Relaxed structures: CoAl(110) on YF3(010) (β-YF3 structure)

The metal film is strained to fit the substrate, and the learned potential PET-MAD placed it. DFT then relaxed the substrate's upper half and the film's two nearest planes, with the rest of the film rigid.

The interface (32 Al, 32 Co, 72 F and 24 Y atoms), relaxed in r2SCAN+rVV10:
160
Lattice="4.3468 6.3644 0 -8.6937 6.3644 0 0 0 32.5554" pbc="T T F"
F -0.607 1.011 5.5
F -1.57 4.194 5.5
F 2.777 4.194 5.5
F -4.954 7.376 5.5
F -0.607 7.376 5.5
F -1.57 10.558 5.5
F -3.895 3.318 6.714
F 0.452 3.318 6.714
F -6.976 6.5 6.714
F -2.629 6.5 6.714
F 1.718 6.5 6.714
F -3.895 9.683 6.714
Y -1.827 2.38 6.757
Y -4.697 5.563 6.757
Y -0.35 5.563 6.757
Y -6.174 8.745 6.757
Y -1.827 8.745 6.757
Y -4.697 11.927 6.757
F -0.559 1.054 8.074
F -1.617 4.236 8.074
F 2.73 4.236 8.074
F -4.906 7.418 8.074
F -0.559 7.418 8.074
F -1.617 10.6 8.074
F -2.703 2.139 8.891
F -3.82 5.321 8.892
F 0.527 5.321 8.892
F -7.05 8.503 8.891
F -2.703 8.503 8.891
F -3.82 11.685 8.892
Y 0.281 0.831 10.19
F -0.378 3.042 10.198
Y -2.457 4.013 10.191
Y 1.89 4.013 10.191
F -6.144 6.225 10.198
F -1.797 6.225 10.198
F 2.55 6.225 10.198
Y -4.066 7.196 10.19
Y 0.281 7.196 10.19
F -4.725 9.407 10.198
F -0.378 9.407 10.198
Y -2.457 10.378 10.191
F -2.687 2.126 11.468
F -3.833 5.308 11.468
F 0.514 5.308 11.468
F -7.034 8.49 11.468
F -2.687 8.49 11.468
F -3.833 11.672 11.468
F -0.504 1.052 12.338
F -1.656 4.237 12.332
F -0.511 7.421 12.335
F -1.662 10.611 12.339
F 2.674 4.227 12.354
F -4.854 7.419 12.351
Y -1.888 2.345 13.597
F -3.965 3.326 13.594
F 0.377 3.307 13.63
Y -4.611 5.531 13.623
Y -0.278 5.532 13.603
F -6.896 6.502 13.605
F -2.551 6.502 13.618
F 1.806 6.493 13.597
Y -6.246 8.697 13.633
Y -1.895 8.723 13.603
F -3.97 9.683 13.596
Y -4.627 11.886 13.61
F -0.525 1.035 14.91
F -1.666 4.234 14.894
F 2.724 4.19 14.943
F -4.873 7.393 14.934
F -0.535 7.419 14.897
F -1.621 10.598 14.908
F -2.728 2.115 15.686
F 0.561 5.3 15.691
F -2.743 8.537 15.714
F -3.753 11.684 15.714
F -3.819 5.302 15.812
F -7.059 8.445 15.817
F -0.416 3.036 17.021
Y -2.459 3.957 17.023
F -1.758 6.236 17.007
F 2.583 6.178 17.034
Y 0.305 7.167 17.017
Y -2.437 10.386 17.049
Y 0.25 0.775 17.057
Y 1.839 3.983 17.064
Y -3.976 7.199 17.072
F -4.835 9.327 17.15
F -0.368 9.459 17.084
F -6.025 6.227 17.196
F -2.682 2.089 18.189
F 0.511 5.318 18.198
F -2.637 8.532 18.216
F -3.832 11.652 18.204
F 1.417 2.151 18.465
F -3.564 5.344 18.473
Al 1.156 2.158 20.49
Al -3.243 5.344 20.505
Al -1.033 3.75 20.889
Al 3.308 5.341 20.896
Al -5.391 6.933 20.898
Al 1.141 6.929 20.943
Al -1.039 8.526 20.906
Al -3.217 10.112 20.936
Co -1.001 1.369 21.099
Co -3.207 2.975 21.093
Co -5.387 4.549 21.112
Co 1.143 4.52 21.098
Co -1.066 6.133 21.096
Co -7.557 6.157 21.092
Co -3.223 7.706 21.087
Co -5.399 9.315 21.103
Al 0.05 0.567 23.034
Al -2.119 2.164 23.033
Co 0.059 2.948 23.035
Al -4.298 3.749 23.032
Al 2.222 3.748 23.034
Co -2.136 4.551 23.031
Al -6.471 5.348 23.039
Al 0.044 5.334 23.032
Co -4.287 6.126 23.032
Al -2.127 6.931 23.031
Co -6.483 7.735 23.034
Al -4.302 8.515 23.036
Co 2.223 6.136 23.064
Co 0.049 7.728 23.061
Co -2.125 9.313 23.064
Co -4.3 10.911 23.063
Co -1.038 1.362 25.066
Al 1.136 2.158 25.066
Co -3.211 2.953 25.066
Al -1.038 3.749 25.066
Co -5.385 4.544 25.066
Co 1.136 4.544 25.066
Al -3.211 5.34 25.066
Al 3.309 5.34 25.066
Co -7.558 6.136 25.066
Co -1.038 6.136 25.066
Al -5.385 6.931 25.066
Al 1.136 6.931 25.066
Co -3.211 7.726 25.066
Al -1.038 8.522 25.066
Co -5.385 9.318 25.066
Al -3.211 10.113 25.066
Al 0.049 0.567 27.058
Al -2.125 2.158 27.058
Co 0.049 2.953 27.058
Al -4.298 3.749 27.058
Al 2.222 3.749 27.058
Co -2.125 4.544 27.058
Al -6.471 5.34 27.058
Al 0.049 5.34 27.058
Co -4.298 6.135 27.058
Co 2.222 6.135 27.058
Al -2.125 6.931 27.058
Co -6.471 7.726 27.058
Co 0.049 7.726 27.058
Al -4.298 8.522 27.058
Co -2.125 9.318 27.058
Co -4.298 10.909 27.058

The substrate's slab alone (72 F and 24 Y atoms), relaxed in r2SCAN+rVV10:
96
Lattice="4.3468 6.3644 0 -8.6937 6.3644 0 0 0 32.5554" pbc="T T F"
F -0.607 1.011 5.5
F -1.57 4.194 5.5
F 2.777 4.194 5.5
F -4.954 7.376 5.5
F -0.607 7.376 5.5
F -1.57 10.558 5.5
F -3.895 3.318 6.714
F 0.452 3.318 6.714
F -6.976 6.5 6.714
F -2.629 6.5 6.714
F 1.718 6.5 6.714
F -3.895 9.683 6.714
Y -1.827 2.38 6.757
Y -4.697 5.563 6.757
Y -0.35 5.563 6.757
Y -6.174 8.745 6.757
Y -1.827 8.745 6.757
Y -4.697 11.927 6.757
F -0.559 1.054 8.074
F -1.617 4.236 8.074
F 2.73 4.236 8.074
F -4.906 7.418 8.074
F -0.559 7.418 8.074
F -1.617 10.6 8.074
F -2.703 2.139 8.891
F -3.82 5.321 8.892
F 0.527 5.321 8.892
F -7.05 8.503 8.891
F -2.703 8.503 8.891
F -3.82 11.685 8.892
Y 0.281 0.831 10.19
F -0.378 3.042 10.198
Y -2.457 4.013 10.191
Y 1.89 4.013 10.191
F -6.144 6.225 10.198
F -1.797 6.225 10.198
F 2.55 6.225 10.198
Y -4.066 7.196 10.19
Y 0.281 7.196 10.19
F -4.725 9.407 10.198
F -0.378 9.407 10.198
Y -2.457 10.378 10.191
F -2.687 2.126 11.468
F -3.833 5.308 11.468
F 0.514 5.308 11.468
F -7.034 8.49 11.468
F -2.687 8.49 11.468
F -3.833 11.672 11.468
F -0.514 1.056 12.332
F -1.66 4.239 12.332
F 2.687 4.238 12.332
F -4.861 7.421 12.332
F -0.514 7.421 12.332
F -1.66 10.603 12.332
Y -1.892 2.349 13.607
F -3.97 3.32 13.6
F 0.376 3.32 13.6
Y -4.63 5.531 13.607
Y -0.283 5.531 13.607
F -6.898 6.502 13.6
F -2.551 6.502 13.6
F 1.796 6.502 13.6
Y -6.239 8.713 13.607
Y -1.892 8.713 13.607
F -3.971 9.684 13.6
Y -4.63 11.895 13.607
F -0.529 1.04 14.906
F -1.647 4.222 14.906
F 2.7 4.222 14.906
F -4.876 7.404 14.906
F -0.53 7.404 14.906
F -1.647 10.586 14.906
F -2.733 2.123 15.72
F -3.791 5.306 15.72
F 0.556 5.306 15.72
F -7.08 8.488 15.72
F -2.733 8.488 15.72
F -3.791 11.67 15.72
Y 0.347 0.795 17.037
Y -2.524 3.978 17.036
Y 1.823 3.978 17.036
Y -4 7.16 17.037
Y 0.347 7.16 17.037
Y -2.524 10.342 17.036
F -0.456 3.04 17.08
F -6.068 6.222 17.08
F -1.721 6.222 17.08
F 2.625 6.222 17.08
F -4.803 9.405 17.08
F -0.456 9.405 17.08
F -2.781 2.165 18.293
F -3.743 5.347 18.293
F 0.603 5.347 18.293
F -7.128 8.529 18.293
F -2.781 8.529 18.293
F -3.743 11.711 18.293

The strained film alone (32 Al and 32 Co atoms), relaxed in r2SCAN+rVV10:
64
Lattice="4.3468 6.3644 0 -8.6937 6.3644 0 0 0 32.5554" pbc="T T F"
Al 1.123 1.959 20.312
Al -1.051 3.55 20.312
Al -3.224 5.141 20.312
Al 3.296 5.141 20.312
Al -5.398 6.732 20.312
Al 1.123 6.732 20.312
Al -1.051 8.323 20.312
Al -3.224 9.914 20.312
Co -1.051 1.163 20.561
Co -3.224 2.754 20.561
Co -5.398 4.345 20.561
Co 1.123 4.345 20.561
Co -7.571 5.936 20.561
Co -1.051 5.936 20.561
Co -3.224 7.527 20.561
Co -5.398 9.118 20.561
Al 0.035 0.367 22.493
Al -2.138 1.958 22.493
Co 0.035 2.753 22.509
Al -4.312 3.549 22.493
Al 2.208 3.549 22.493
Co -2.138 4.344 22.509
Al -6.485 5.14 22.493
Al 0.035 5.14 22.493
Co -4.312 5.935 22.509
Co 2.208 5.935 22.509
Al -2.138 6.731 22.493
Co -6.485 7.527 22.509
Co 0.035 7.527 22.509
Al -4.312 8.322 22.493
Co -2.138 9.118 22.509
Co -4.312 10.709 22.509
Co -1.052 1.161 24.525
Al 1.121 1.957 24.525
Co -3.226 2.753 24.525
Al -1.052 3.548 24.525
Co -5.399 4.344 24.525
Co 1.121 4.344 24.525
Al -3.226 5.139 24.525
Al 3.295 5.139 24.525
Co -7.573 5.935 24.525
Co -1.052 5.935 24.525
Al -5.399 6.73 24.525
Al 1.121 6.73 24.525
Co -3.226 7.526 24.525
Al -1.052 8.321 24.525
Co -5.399 9.117 24.525
Al -3.226 9.912 24.525
Al 0.034 0.366 26.517
Al -2.139 1.957 26.517
Co 0.034 2.753 26.517
Al -4.312 3.548 26.517
Al 2.208 3.548 26.517
Co -2.139 4.344 26.517
Al -6.486 5.139 26.517
Al 0.034 5.139 26.517
Co -4.312 5.935 26.517
Co 2.208 5.935 26.517
Al -2.139 6.73 26.517
Co -6.486 7.526 26.517
Co 0.034 7.526 26.517
Al -4.312 8.321 26.517
Co -2.139 9.117 26.517
Co -4.312 10.708 26.517
